Relaxed point defects in Bi2Mo3O12 (P21/c)

Each is one defect in a periodic cell, named by the atoms that it adds and removes. Nearby atoms may have rearranged, and its site needn't be the most stable one. Unless it was free, the lattice is the bulk crystal's, which may come from another functional.

One interstitial Cl atom (Bi16ClMo24O96, charge +1), loosely relaxed in r2SCAN:
137
Lattice="4.9315 0 -10.8857 7.7091 -11.4632 -0.0321 -7.7091 -11.4632 0.0321" pbc="T T T"
O 2.673 -17.928 -10.573
O 2.593 -6.444 -10.64
O 10.723 -9.107 -10.399
O 9.402 -14.817 -10.154
O 2.637 -9.12 -10.171
O 5.297 -8.987 -10.185
O 1.7 -14.813 -10.071
O 5.674 -11.976 -10.125
Mo 4.03 -10.151 -10.067
Mo 4.35 -21.645 -10.029
O 5.674 -20.54 -10.03
Bi 3.862 -15.696 -9.972
O -2.111 -12.034 -10.017
Bi 3.833 -4.236 -9.986
O 2.141 -11.788 -9.888
O 9.89 -11.771 -9.943
Cl 8.04 -9.279 -9.93
Mo -0.03 -15.461 -9.693
Mo 7.686 -15.462 -9.731
O 5.926 -14.913 -9.281
O 5.915 -3.468 -9.273
O 5.365 -17.847 -9.144
O 5.382 -6.412 -9.095
O 3.632 -13.823 -8.708
O 7.9 -13.555 -8.707
Mo 1.95 -12.975 -8.688
Mo 9.67 -12.949 -8.744
O 3.614 -2.379 -8.71
O 0.18 -13.574 -8.634
O 0.329 -16.596 -8.461
O 8.05 -16.579 -8.493
O 4.211 -10.845 -8.351
O -3.47 -10.823 -8.267
Bi 1.681 -18.634 -8.152
Bi 1.695 -7.255 -8.233
Bi -2.01 -12.984 -8.055
Bi 5.712 -12.913 -8.15
O 3.187 -16.554 -8.009
O 3.162 -5.094 -8.043
O 7.114 -10.768 -7.852
O -0.656 -10.873 -7.807
O 3.79 -19.581 -7.646
Mo 5.446 -18.691 -7.617
O 3.78 -8.128 -7.642
O -0.487 -7.83 -7.609
O 7.225 -7.73 -7.458
Mo 5.422 -7.217 -7.549
O 2.067 -12.125 -7.162
O 9.767 -12.107 -7.215
O 1.478 -9.22 -7.064
O 9.188 -9.15 -6.996
Mo -0.288 -9.732 -6.586
Mo 7.428 -9.67 -6.561
O 5.207 -17.509 -6.421
Bi 3.543 -10.018 -6.376
O 5.098 -6.019 -6.381
Bi 3.572 -21.431 -6.332
Mo 3.252 -15.873 -6.282
O 1.913 -14.768 -6.251
O 1.842 -6.325 -6.267
Mo 3.227 -4.452 -6.3
O 1.8 -17.714 -6.207
O -2.01 -9.077 -6.183
O 5.677 -9.066 -6.208
O 1.881 -3.35 -6.236
O 4.582 -3.379 -6.157
O 4.627 -14.824 -6.149
O -2.888 -12.173 -5.673
O 4.884 -12.161 -5.738
O 0.049 -10.774 -5.2
O 7.737 -10.75 -5.188
O -0.814 -13.857 -4.668
O 6.923 -13.864 -4.7
O 0.35 -8.085 -4.717
O 3.063 -19.604 -4.575
O 0.348 -19.542 -4.643
O 3.169 -16.613 -4.567
Bi 1.369 -12.958 -4.596
O 3.058 -8.223 -4.563
Mo 1.751 -7.08 -4.558
O 3.14 -5.2 -4.574
Bi 1.376 -1.545 -4.609
Mo 1.732 -18.496 -4.519
O -0.328 -16.885 -4.408
O -0.4 -5.397 -4.41
Mo -2.52 -13.201 -4.286
Mo 5.217 -13.186 -4.341
O 2.847 -10.919 -3.956
O 3.452 -13.705 -3.855
O -4.283 -13.729 -3.793
O -4.826 -10.805 -3.733
O 1.127 -14.794 -3.258
O 1.13 -3.362 -3.26
Mo -0.531 -15.686 -3.226
O -2.307 -15.094 -3.184
O 5.43 -15.041 -3.166
Mo -0.539 -4.232 -3.198
O -2.151 -12.029 -3.083
O 5.585 -12.013 -3.136
Bi 7.025 -10.02 -2.894
O 1.717 -6.366 -2.852
O 1.776 -17.784 -2.806
Bi -0.802 -10.002 -2.823
O 8.416 -12.087 -2.694
Bi 3.224 -15.625 -2.626
O 0.686 -12.064 -2.62
Bi 3.211 -4.217 -2.636
Mo 2.979 -10.062 -2.427
O 4.656 -9.319 -2.268
O -3.108 -6.285 -2.335
O 1.34 -20.528 -2.22
Mo -4.721 -9.958 -2.214
O -2.955 -9.325 -2.236
O 1.429 -9.078 -2.206
O 4.395 -6.484 -2.178
O -0.949 -19.373 -1.71
O -0.417 -16.523 -1.695
O -0.974 -7.987 -1.654
O -0.382 -5.115 -1.674
O 2.849 -11.242 -1.217
Mo 5.119 -7.553 -1.057
Mo -2.747 -7.452 -1.144
O -4.946 -11.136 -1.012
Bi 1.164 -18.638 -0.864
Mo 0.76 -12.787 -0.909
O -0.795 -10.937 -0.861
O 7.176 -10.921 -0.911
Bi 0.946 -7.165 -0.928
O -0.557 -2.422 -0.874
Mo 0.755 -1.293 -0.917
O -0.585 -13.877 -0.82
O 2.128 -13.851 -0.783
O -4.468 -8.086 -0.755
O -5.566 -13.785 -0.725
O 3.269 -8.214 -0.34
O 2.393 -16.534 -0.213
O 2.39 -5.026 -0.224

One interstitial Cl atom (Bi16ClMo24O96, charge +3), loosely relaxed in r2SCAN:
137
Lattice="4.9315 0 -10.8857 7.7091 -11.4632 -0.0321 -7.7091 -11.4632 0.0321" pbc="T T T"
O 2.586 -17.887 -10.647
O 2.538 -6.373 -10.641
O 2.883 -9.079 -10.168
O 10.524 -9.146 -10.152
O 5.529 -20.604 -10.077
O 1.634 -14.793 -10.133
O 9.349 -14.836 -10.082
O -2.099 -12.071 -10.061
Mo 4.163 -21.682 -10.037
Bi 3.814 -15.742 -9.995
O 5.667 -11.968 -10.043
O 1.823 -11.73 -9.994
Mo 4.3 -10.065 -9.993
O 5.627 -8.951 -9.961
Bi 3.794 -4.287 -10.023
O 9.834 -11.81 -9.907
Mo -0.054 -15.546 -9.744
Mo 7.625 -15.494 -9.683
O 5.851 -14.933 -9.254
O 5.931 -3.501 -9.34
O 5.345 -6.342 -9.196
O 5.333 -17.912 -9.131
O 3.51 -13.809 -8.724
Mo 9.625 -12.996 -8.718
O 3.587 -2.408 -8.722
O 7.848 -13.583 -8.639
Mo 1.854 -13.065 -8.613
O 0.344 -16.673 -8.522
O 7.984 -16.635 -8.462
O 0.208 -13.742 -8.431
O -3.475 -10.948 -8.274
O 4.157 -10.85 -8.332
Bi 1.735 -18.769 -8.25
Bi 1.688 -7.243 -8.22
Bi -2.115 -13.022 -8.056
Bi 5.714 -12.94 -8.09
O 3.177 -16.574 -8.044
O 3.158 -5.139 -8.042
O 7.043 -10.919 -7.851
O -0.618 -10.935 -7.824
O 3.8 -19.667 -7.664
O 7.243 -7.84 -7.686
Mo 5.477 -7.208 -7.681
Mo 5.434 -18.752 -7.594
O 3.802 -8.084 -7.63
O -0.49 -7.874 -7.613
O 1.989 -12.081 -7.237
O 9.783 -12.138 -7.19
O 1.49 -9.223 -7.057
O 9.185 -9.241 -7.099
Mo 7.418 -9.751 -6.653
Mo -0.279 -9.771 -6.618
O 5.302 -6.03 -6.476
Bi 3.554 -21.566 -6.434
O 5.144 -17.585 -6.392
O 1.934 -14.752 -6.38
Mo 3.212 -15.919 -6.298
Bi 3.589 -9.896 -6.311
O 1.745 -6.298 -6.262
Mo 3.226 -4.408 -6.346
O 1.879 -3.315 -6.282
O 4.605 -3.348 -6.263
O 1.958 -17.898 -6.221
O -2.009 -9.146 -6.222
O 5.721 -9.064 -6.244
O 4.599 -14.91 -6.128
O 4.826 -12.194 -5.712
O -2.85 -12.144 -5.735
O 0.098 -10.775 -5.203
O 7.768 -10.741 -5.237
O 6.915 -13.864 -4.701
O -0.757 -13.798 -4.681
O 3.192 -5.177 -4.658
O 0.287 -19.511 -4.626
O 0.347 -8.1 -4.628
O 3.071 -8.147 -4.645
Mo 1.724 -7.048 -4.568
Bi 1.336 -1.543 -4.588
Mo 1.436 -18.259 -4.465
O -0.067 -16.868 -4.537
O 2.952 -16.562 -4.519
Bi 1.395 -12.84 -4.51
O -0.364 -5.429 -4.407
Mo -2.513 -13.179 -4.329
Mo 5.21 -13.188 -4.309
O 2.902 -19.604 -4.104
O -4.259 -13.708 -3.853
O 3.443 -13.683 -3.791
O -4.783 -10.802 -3.807
O 2.873 -10.792 -3.753
Mo -0.501 -15.603 -3.358
O -2.29 -15.085 -3.363
O 1.142 -3.372 -3.281
O 5.409 -15.059 -3.204
O 1.11 -14.712 -3.231
Mo -0.534 -4.243 -3.215
O -2.175 -12.034 -3.098
O 5.596 -12.011 -3.123
O 1.812 -6.313 -2.862
Bi 6.944 -10.004 -2.826
Bi -0.629 -9.891 -2.832
Mo -4.678 -9.428 -2.781
O 1.612 -17.813 -2.721
Bi 3.227 -4.251 -2.693
Bi 3.257 -15.584 -2.591
O 8.45 -12.074 -2.629
O 0.701 -12.023 -2.599
O -2.902 -9.268 -2.375
O 4.675 -6.286 -2.419
O -3.031 -6.225 -2.389
O 4.802 -9.324 -2.293
Mo 3.039 -9.945 -2.221
O 1.381 -9.055 -2.18
O 1.358 -20.681 -2.053
O -0.479 -16.382 -1.834
O -0.382 -5.094 -1.694
O -0.921 -19.459 -1.578
O -0.934 -7.951 -1.617
Mo -2.67 -7.376 -1.177
Mo 5.021 -7.439 -1.203
O -4.673 -11.128 -1.087
O 2.854 -11.132 -1.031
Mo 0.732 -12.728 -0.863
O 6.955 -10.969 -0.871
O -4.403 -8.053 -0.893
Bi 1.166 -7.181 -0.883
O -0.619 -2.481 -0.905
Mo 0.703 -1.365 -0.911
O -0.647 -13.775 -0.773
O 2.079 -13.806 -0.76
Cl -3.395 -11.884 -0.751
O -0.609 -10.831 -0.813
O 3.308 -8.1 -0.816
Bi 1.128 -18.808 -0.701
O -5.591 -13.833 -0.73
O 2.429 -5.107 -0.294
O 2.342 -16.517 -0.182

One interstitial Cl atom (Bi16ClMo24O96, atomic moments summing to 0.8 μB), loosely relaxed in r2SCAN:
137
Lattice="4.9315 0 -10.8857 7.7091 -11.4632 -0.0321 -7.7091 -11.4632 0.0321" pbc="T T T"
O 2.536 -17.934 -10.668
O 2.596 -6.445 -10.617
O 10.723 -9.116 -10.396
O 5.228 -9.029 -10.166
O 1.685 -14.829 -10.072
O 9.395 -14.806 -10.135
O 5.627 -11.991 -10.105
O 2.584 -9.138 -10.121
Mo 4.341 -21.634 -10.043
O 5.674 -20.527 -10.039
Bi 3.844 -15.723 -9.968
O -2.078 -12.041 -10.019
Mo 3.968 -10.187 -10.042
Bi 3.825 -4.235 -10.002
O 2.116 -11.806 -9.867
O 9.87 -11.777 -9.948
Cl 7.956 -9.12 -9.826
Mo -0.042 -15.484 -9.703
Mo 7.671 -15.458 -9.721
O 5.905 -14.927 -9.281
O 5.904 -3.487 -9.281
O 5.331 -17.851 -9.163
O 5.405 -6.44 -9.029
Mo 9.654 -12.954 -8.752
O 3.609 -13.843 -8.704
O 7.875 -13.552 -8.706
Mo 1.931 -12.997 -8.666
O 3.608 -2.376 -8.725
O 0.17 -13.603 -8.614
O 0.315 -16.617 -8.467
O 8.036 -16.589 -8.494
O 4.178 -10.872 -8.317
O -3.468 -10.84 -8.275
Bi 1.647 -18.684 -8.185
Bi 1.704 -7.268 -8.232
Bi -2.026 -12.983 -8.061
Bi 5.686 -12.92 -8.12
O 3.18 -16.549 -8.004
O 3.167 -5.096 -8.05
O -0.647 -10.89 -7.801
O 7.034 -10.834 -7.769
O 3.791 -19.606 -7.658
Mo 5.438 -18.709 -7.64
O 3.781 -8.142 -7.604
O -0.495 -7.845 -7.635
Mo 5.421 -7.227 -7.483
O 7.225 -7.731 -7.369
O 9.762 -12.114 -7.222
O 2.047 -12.148 -7.139
O 1.475 -9.22 -7.048
O 9.173 -9.191 -7.012
Mo -0.289 -9.74 -6.585
Mo 7.419 -9.705 -6.529
O 5.211 -17.531 -6.438
Bi 3.568 -21.454 -6.349
Mo 3.241 -15.876 -6.283
Bi 3.544 -10.023 -6.332
O 1.84 -6.319 -6.269
O 5.064 -6.017 -6.33
Mo 3.217 -4.445 -6.311
O 1.873 -3.339 -6.27
O 1.787 -17.73 -6.195
O 1.902 -14.768 -6.226
O 4.617 -14.829 -6.166
O -2.009 -9.087 -6.191
O 4.575 -3.374 -6.164
O 5.67 -9.088 -6.147
O -2.883 -12.16 -5.681
O 4.863 -12.156 -5.719
O 0.055 -10.771 -5.193
O 7.777 -10.778 -5.175
O 6.925 -13.853 -4.717
O -0.798 -13.837 -4.676
O 0.349 -8.076 -4.697
O 0.363 -19.561 -4.619
O 3.085 -19.61 -4.586
O 3.194 -16.622 -4.571
Bi 1.379 -12.95 -4.565
O 3.094 -5.164 -4.575
Bi 1.379 -1.537 -4.605
Mo 1.748 -18.51 -4.523
O 3.052 -8.184 -4.543
Mo 1.737 -7.049 -4.545
O -0.361 -16.871 -4.401
O -0.375 -5.413 -4.418
Mo -2.508 -13.19 -4.291
Mo 5.222 -13.184 -4.323
O 2.858 -10.826 -3.881
O -4.275 -13.722 -3.805
O 3.452 -13.699 -3.84
O -4.818 -10.803 -3.723
O 1.13 -14.795 -3.254
O 1.135 -3.365 -3.272
Mo -0.531 -15.681 -3.209
O -2.293 -15.051 -3.171
O 5.429 -15.039 -3.187
Mo -0.531 -4.234 -3.213
O -2.15 -12.031 -3.083
O 5.602 -12.025 -3.12
Bi 7.021 -9.961 -2.873
O 1.786 -17.778 -2.814
Bi -0.762 -9.973 -2.797
O 1.738 -6.372 -2.823
Bi 3.234 -15.645 -2.628
O 0.707 -12.056 -2.581
Bi 3.225 -4.194 -2.635
O 0.756 -0.67 -2.638
Mo 3.047 -9.949 -2.365
O 4.812 -9.302 -2.406
O 4.66 -6.277 -2.435
O -3.088 -6.269 -2.324
O 1.374 -20.522 -2.195
Mo -4.701 -9.961 -2.2
O -2.948 -9.316 -2.229
O 1.338 -9.142 -2.172
O -0.902 -19.394 -1.714
O -0.398 -16.526 -1.685
O -0.397 -5.091 -1.694
O -0.973 -7.989 -1.624
Mo 5.083 -7.446 -1.262
O 2.996 -11.151 -1.19
Mo -2.73 -7.446 -1.134
O -4.915 -11.148 -1.001
O 3.288 -8.119 -0.972
Bi 1.16 -18.655 -0.866
Mo 0.71 -12.798 -0.888
O 7.187 -10.926 -0.914
Bi 1.063 -7.267 -0.893
O -0.554 -2.425 -0.855
Mo 0.779 -1.316 -0.906
O -0.618 -13.912 -0.832
O 2.107 -13.818 -0.763
O -0.848 -10.96 -0.846
O -5.552 -13.829 -0.702
O -4.45 -8.078 -0.746
O 2.402 -16.509 -0.219
O 2.397 -5.062 -0.228

One interstitial Cl atom (Bi16ClMo24O96, charge +2, atomic moments summing to 0.9 μB), loosely relaxed in r2SCAN:
137
Lattice="4.9315 0 -10.8857 7.7091 -11.4632 -0.0321 -7.7091 -11.4632 0.0321" pbc="T T T"
O 2.575 -17.9 -10.636
O 2.508 -6.384 -10.638
O 10.524 -9.141 -10.172
Mo 4.174 -21.666 -10.066
O 5.536 -20.582 -10.122
O 1.69 -14.822 -10.096
O 9.388 -14.838 -10.118
O -2.099 -12.045 -10.096
O 2.816 -9.108 -10.125
Bi 3.83 -15.698 -9.962
O 5.62 -12 -10.029
Mo 4.22 -10.116 -9.971
O 5.542 -8.999 -10.014
Bi 3.836 -4.276 -10.009
O 9.882 -11.815 -9.943
Mo 0.006 -15.516 -9.693
Mo 7.667 -15.492 -9.703
O 2.114 -11.775 -9.617
O 5.955 -3.478 -9.339
O 5.909 -14.937 -9.25
O 5.346 -6.366 -9.186
O 5.385 -17.918 -9.11
O 7.899 -13.582 -8.665
Mo 9.669 -12.993 -8.741
O 3.619 -2.41 -8.727
O 3.607 -13.874 -8.615
O 0.361 -16.657 -8.467
O 8.031 -16.633 -8.482
O 0.232 -13.651 -8.491
Mo 1.962 -13.014 -8.444
Bi 1.74 -18.754 -8.26
O -3.452 -10.912 -8.31
O 4.24 -10.829 -8.259
Bi 1.705 -7.253 -8.208
Bi -2.005 -13.005 -8.114
Bi 5.733 -12.962 -8.076
O 3.198 -16.61 -8.028
O 3.179 -5.139 -8.038
O 7.08 -10.909 -7.875
O -0.592 -10.915 -7.809
O 3.807 -19.648 -7.669
O 7.24 -7.855 -7.707
Mo 5.472 -7.228 -7.665
Mo 5.448 -18.749 -7.573
O 3.804 -8.099 -7.614
O -0.469 -7.865 -7.577
O 9.813 -12.119 -7.217
O 9.198 -9.224 -7.094
O 1.503 -9.223 -7.03
O 2.102 -12.124 -6.948
Mo 7.428 -9.751 -6.665
Mo -0.264 -9.759 -6.592
Bi 3.554 -21.573 -6.464
O 5.301 -6.049 -6.46
O 5.151 -17.576 -6.374
O 1.918 -14.793 -6.361
Mo 3.225 -15.928 -6.292
Bi 3.582 -9.954 -6.302
O 1.783 -6.297 -6.256
Mo 3.219 -4.424 -6.333
O 1.879 -3.319 -6.295
O 1.921 -17.879 -6.232
O -2.005 -9.138 -6.22
O 5.732 -9.077 -6.244
O 4.599 -3.373 -6.216
O 4.6 -14.901 -6.099
O -2.874 -12.168 -5.797
O 4.856 -12.179 -5.706
O 0.085 -10.771 -5.172
O 7.777 -10.749 -5.25
O -0.765 -13.849 -4.764
O 6.909 -13.867 -4.698
O 0.265 -19.506 -4.641
O 0.353 -8.089 -4.641
O 3.07 -8.144 -4.59
O 3.166 -5.167 -4.625
Bi 1.333 -1.539 -4.613
Mo 1.438 -18.272 -4.484
O -0.093 -16.874 -4.544
O 2.972 -16.582 -4.526
Bi 1.373 -12.857 -4.532
Mo 1.733 -7.041 -4.546
Mo -2.503 -13.205 -4.407
O -0.374 -5.423 -4.409
Mo 5.2 -13.195 -4.309
O 2.888 -19.575 -4.158
O -4.254 -13.686 -3.853
O -4.813 -10.778 -3.891
O 3.43 -13.693 -3.814
O 2.851 -10.8 -3.724
Mo -0.512 -15.633 -3.345
O -2.288 -15.077 -3.345
O 1.137 -3.366 -3.294
O 5.402 -15.061 -3.199
O 1.087 -14.73 -3.214
O -2.089 -12.033 -3.223
Mo -0.54 -4.236 -3.216
O 5.569 -12.026 -3.11
Bi 6.899 -9.989 -2.864
Bi -0.659 -9.936 -2.806
Mo -4.719 -9.424 -2.827
O 1.786 -6.313 -2.837
O 1.612 -17.784 -2.742
O 8.389 -12.069 -2.69
Bi 3.224 -4.211 -2.673
Bi 3.241 -15.595 -2.597
O 0.677 -12.029 -2.581
O -2.95 -9.258 -2.422
O 4.633 -6.279 -2.399
O -3.045 -6.219 -2.387
O 4.769 -9.331 -2.265
Mo 3.004 -9.948 -2.198
O 1.348 -9.056 -2.163
O 1.308 -20.623 -2.14
O -0.495 -16.437 -1.834
O -0.387 -5.086 -1.694
O -0.956 -19.451 -1.602
O -0.974 -7.967 -1.588
O -4.844 -11.046 -1.26
Mo -2.704 -7.378 -1.174
Mo 4.993 -7.438 -1.192
Cl -3.532 -11.85 -1.014
O 2.807 -11.127 -1
Mo 0.662 -1.339 -0.955
Mo 0.714 -12.745 -0.856
O 6.967 -10.95 -0.91
O -4.446 -8.059 -0.92
Bi 1.136 -7.184 -0.867
O -0.647 -2.473 -0.91
O -5.633 -13.793 -0.814
O -0.644 -13.823 -0.777
O 2.083 -13.8 -0.753
O -0.678 -10.878 -0.8
O 3.275 -8.099 -0.796
Bi 1.098 -18.771 -0.739
O 2.363 -16.516 -0.201
O 2.45 -5.069 -0.243

One interstitial Na atom (Bi16Mo24NaO96, charge +1), relaxed in r2SCAN:
137
Lattice="4.9315 0 -10.8857 7.7091 -11.4632 -0.0321 -7.7091 -11.4632 0.0321" pbc="T T T"
O 2.542 -6.358 -10.656
O 2.581 -17.914 -10.631
O 1.629 -14.937 -10.518
O 10.55 -9.15 -10.181
O 5.556 -20.52 -10.053
O 5.654 -11.994 -10.058
O 5.462 -9.075 -10.059
Mo 4.231 -21.635 -10.01
Bi 3.798 -15.753 -10.037
O 9.399 -14.833 -10.034
O -2.022 -12.021 -10.042
Mo 4.09 -10.125 -9.96
O 2.737 -9.043 -10.036
Bi 3.849 -4.267 -9.973
Mo -0.004 -15.493 -9.858
O 9.809 -11.825 -9.878
Mo 7.653 -15.495 -9.689
O 2.034 -11.727 -9.68
O 5.881 -14.94 -9.289
O 5.986 -3.418 -9.345
O 5.326 -17.868 -9.186
O 5.339 -6.393 -9.16
O 3.481 -13.838 -8.665
Mo 9.651 -13.009 -8.685
O 3.647 -2.381 -8.695
O 0.423 -16.619 -8.642
O 7.865 -13.606 -8.611
O 7.986 -16.639 -8.464
O 0.375 -13.687 -8.527
Mo 1.968 -12.853 -8.382
O -3.451 -10.897 -8.268
O 4.178 -10.875 -8.266
Bi 1.708 -18.725 -8.232
Bi 1.7 -7.276 -8.213
Bi -2.017 -12.993 -8.08
Bi 5.724 -12.96 -8.078
O 3.156 -16.565 -8.044
O 3.192 -5.114 -8.018
O -0.575 -10.927 -7.773
O 7.05 -10.919 -7.815
Mo 5.457 -18.72 -7.662
O -0.483 -7.881 -7.66
O 7.228 -7.86 -7.698
O 3.798 -19.607 -7.645
O 3.807 -8.123 -7.599
Mo 5.462 -7.239 -7.63
O 9.785 -12.156 -7.159
O 9.194 -9.23 -7.078
O 1.497 -9.198 -6.989
O 2.089 -11.987 -6.852
Mo -0.273 -9.756 -6.555
Mo 7.433 -9.753 -6.61
O 5.244 -17.543 -6.463
O 5.268 -6.048 -6.437
Bi 3.559 -21.462 -6.345
O 1.763 -17.742 -6.284
Mo 3.202 -15.859 -6.334
O 1.907 -14.694 -6.292
Bi 3.567 -9.961 -6.258
O 1.79 -6.312 -6.256
Mo 3.233 -4.438 -6.297
O 1.895 -3.33 -6.25
O 4.609 -14.857 -6.213
O -1.994 -9.111 -6.21
O 5.739 -9.071 -6.208
O 4.607 -3.384 -6.152
O -2.832 -12.17 -5.665
O 4.903 -12.167 -5.695
O 7.785 -10.774 -5.216
O 0.044 -10.768 -5.14
O 0.339 -19.541 -4.678
O 6.944 -13.859 -4.687
O 3.04 -19.607 -4.626
Mo 1.713 -18.491 -4.568
O 3.105 -16.604 -4.621
O -0.792 -13.858 -4.634
O 3.032 -8.167 -4.579
O 0.316 -8.105 -4.643
O 3.159 -5.204 -4.598
Bi 1.383 -1.519 -4.576
Bi 1.383 -12.917 -4.496
Mo 1.696 -7.057 -4.547
O -0.346 -16.871 -4.371
O -0.289 -5.431 -4.445
Mo -2.505 -13.214 -4.286
Mo 5.228 -13.193 -4.294
O -4.26 -13.741 -3.799
O 3.452 -13.704 -3.837
O -4.836 -10.797 -3.821
O 2.857 -10.82 -3.72
O 5.413 -15.083 -3.259
Mo -0.522 -4.242 -3.254
Mo -0.525 -15.682 -3.179
O 1.126 -14.794 -3.211
O 1.141 -3.362 -3.249
O -2.286 -15.054 -3.116
O 5.597 -12.045 -3.078
O -2.179 -12.076 -3.018
O 1.767 -17.814 -2.838
Bi 6.975 -9.96 -2.826
Bi -0.737 -9.945 -2.755
O 1.758 -6.372 -2.823
Bi 3.241 -15.681 -2.653
O 8.468 -12.063 -2.621
Bi 3.211 -4.278 -2.636
O 0.691 -12.04 -2.5
O -2.963 -9.223 -2.419
O -3.086 -6.259 -2.389
O 4.629 -6.32 -2.38
Mo -4.663 -9.927 -2.313
O 4.776 -9.351 -2.262
O 1.367 -20.577 -2.163
Mo 3.013 -9.977 -2.186
O 1.331 -9.129 -2.115
O -0.431 -5.085 -1.731
O -0.948 -19.466 -1.603
O -0.392 -16.516 -1.636
O -0.984 -8.001 -1.556
Mo 4.996 -7.478 -1.174
Mo -2.733 -7.395 -1.156
O -4.622 -11.136 -1.114
O 2.869 -11.178 -1.003
Bi 1.13 -18.693 -0.876
Na -2.911 -12.715 -0.866
O 7.052 -10.94 -0.862
O -0.568 -2.443 -0.852
Mo 0.743 -1.323 -0.895
O -5.529 -13.781 -0.756
O -0.663 -13.84 -0.764
Mo 0.75 -12.799 -0.825
O -0.916 -10.929 -0.755
O -4.412 -8.087 -0.762
O 3.276 -8.13 -0.778
Bi 1.106 -7.241 -0.847
O 2.101 -13.866 -0.733
O 2.246 -5.086 -0.32
O 2.429 -16.522 -0.207

One interstitial H atom (Bi16HMo24O96, charge +1), loosely relaxed in r2SCAN:
137
Lattice="4.9315 0 -10.8857 7.7091 -11.4632 -0.0321 -7.7091 -11.4632 0.0321" pbc="T T T"
O 2.544 -17.891 -10.649
O 2.582 -6.377 -10.598
O 2.833 -9.099 -10.169
O 10.521 -9.124 -10.186
O 5.525 -20.542 -10.059
O 1.599 -14.82 -10.14
O 9.345 -14.821 -10.09
O 5.643 -11.99 -10.077
Mo 4.181 -21.634 -10.012
Bi 3.776 -15.688 -10.031
O -2.116 -12.048 -10.023
O 1.776 -11.802 -9.962
Mo 4.237 -10.111 -10.028
O 5.572 -9.007 -10.028
Bi 3.792 -4.26 -10
O 9.776 -11.79 -9.884
Mo -0.088 -15.513 -9.722
Mo 7.621 -15.475 -9.717
O 5.845 -14.937 -9.298
O 5.879 -3.488 -9.289
O 5.315 -17.886 -9.184
O 5.321 -6.38 -9.174
O 3.516 -13.78 -8.788
Mo 1.834 -12.979 -8.675
Mo 9.595 -12.984 -8.699
O 3.565 -2.383 -8.706
O 7.822 -13.6 -8.637
O 0.295 -16.662 -8.512
O 7.968 -16.624 -8.497
O 0.162 -13.691 -8.487
O -3.508 -10.88 -8.256
O 4.156 -10.865 -8.346
Bi 1.682 -18.712 -8.234
Bi 1.674 -7.233 -8.224
O 3.14 -16.547 -8.063
Bi 5.641 -12.962 -8.112
Bi -2.108 -13.001 -8.031
O 3.139 -5.117 -8.031
O -0.648 -10.907 -7.817
O 7.033 -10.903 -7.829
Mo 5.427 -18.716 -7.65
O 7.21 -7.845 -7.677
O 3.772 -19.608 -7.641
O 3.774 -8.11 -7.634
O -0.505 -7.856 -7.645
Mo 5.441 -7.227 -7.65
O 2.009 -12.099 -7.195
O 9.731 -12.148 -7.168
O 9.17 -9.22 -7.085
O 1.466 -9.205 -7.048
Mo -0.299 -9.749 -6.608
Mo 7.409 -9.745 -6.624
O 5.193 -17.523 -6.466
O 5.231 -6.039 -6.458
Bi 3.544 -21.454 -6.349
O 1.816 -17.77 -6.273
Mo 3.205 -15.89 -6.328
O 1.884 -14.765 -6.264
Bi 3.551 -9.951 -6.334
O 1.744 -6.286 -6.26
Mo 3.222 -4.415 -6.319
O 4.584 -14.847 -6.225
O -2.021 -9.097 -6.218
O 5.69 -9.074 -6.237
O 4.598 -3.363 -6.235
O 1.878 -3.314 -6.238
O -2.858 -12.154 -5.657
O 4.859 -12.161 -5.706
O 0.053 -10.761 -5.198
O 7.76 -10.756 -5.223
O 6.924 -13.852 -4.696
O 3.043 -19.647 -4.585
O 0.345 -19.526 -4.649
O 3.132 -16.628 -4.6
O -0.786 -13.821 -4.645
Bi 1.372 -12.95 -4.563
O 3.047 -8.155 -4.644
O 0.326 -8.094 -4.649
Mo 1.709 -7.049 -4.566
O 3.18 -5.174 -4.621
Bi 1.356 -1.533 -4.573
Mo 1.738 -18.503 -4.546
O -0.326 -16.853 -4.41
O -0.355 -5.416 -4.417
Mo -2.498 -13.168 -4.25
Mo 5.213 -13.175 -4.308
O -4.265 -13.72 -3.813
O 3.452 -13.698 -3.84
O 2.898 -10.772 -3.763
O -4.794 -10.84 -3.657
O 1.139 -14.782 -3.257
O 1.135 -3.357 -3.258
Mo -0.52 -15.67 -3.215
O 5.416 -15.061 -3.214
O -2.287 -15.047 -3.171
Mo -0.535 -4.236 -3.217
O 5.597 -12.011 -3.108
O -2.151 -12.007 -3.042
O 1.779 -6.34 -2.856
O 1.78 -17.826 -2.818
Bi 6.977 -9.958 -2.82
Bi -0.664 -9.927 -2.83
Bi 3.24 -4.222 -2.658
Bi 3.23 -15.662 -2.647
O 0.721 -12.038 -2.608
O 0.777 -0.599 -2.553
O -2.981 -9.223 -2.379
O 4.667 -6.287 -2.414
O 4.812 -9.32 -2.3
O -3.088 -6.255 -2.314
Mo -4.628 -9.942 -2.201
Mo 3.039 -9.937 -2.233
O 1.351 -9.081 -2.183
O 1.43 -20.589 -2.123
O -0.382 -16.513 -1.688
O -0.4 -5.095 -1.699
O -0.919 -19.448 -1.593
O -0.97 -7.987 -1.583
Mo 5.013 -7.446 -1.202
O 2.87 -11.134 -1.051
Mo -2.703 -7.403 -1.104
Mo 0.745 -12.758 -0.89
O -4.604 -11.129 -0.87
O 7 -10.938 -0.862
Bi 1.128 -7.201 -0.888
O -0.646 -2.459 -0.883
Mo 0.684 -1.35 -0.871
Bi 1.141 -18.673 -0.846
O -0.6 -13.851 -0.846
O 2.114 -13.809 -0.756
O -0.689 -10.882 -0.837
O 3.285 -8.105 -0.846
O -5.62 -13.823 -0.682
O -4.382 -8.088 -0.674
O 2.352 -5.075 -0.266
O 2.372 -16.506 -0.231
H -3.937 -11.425 -0.048
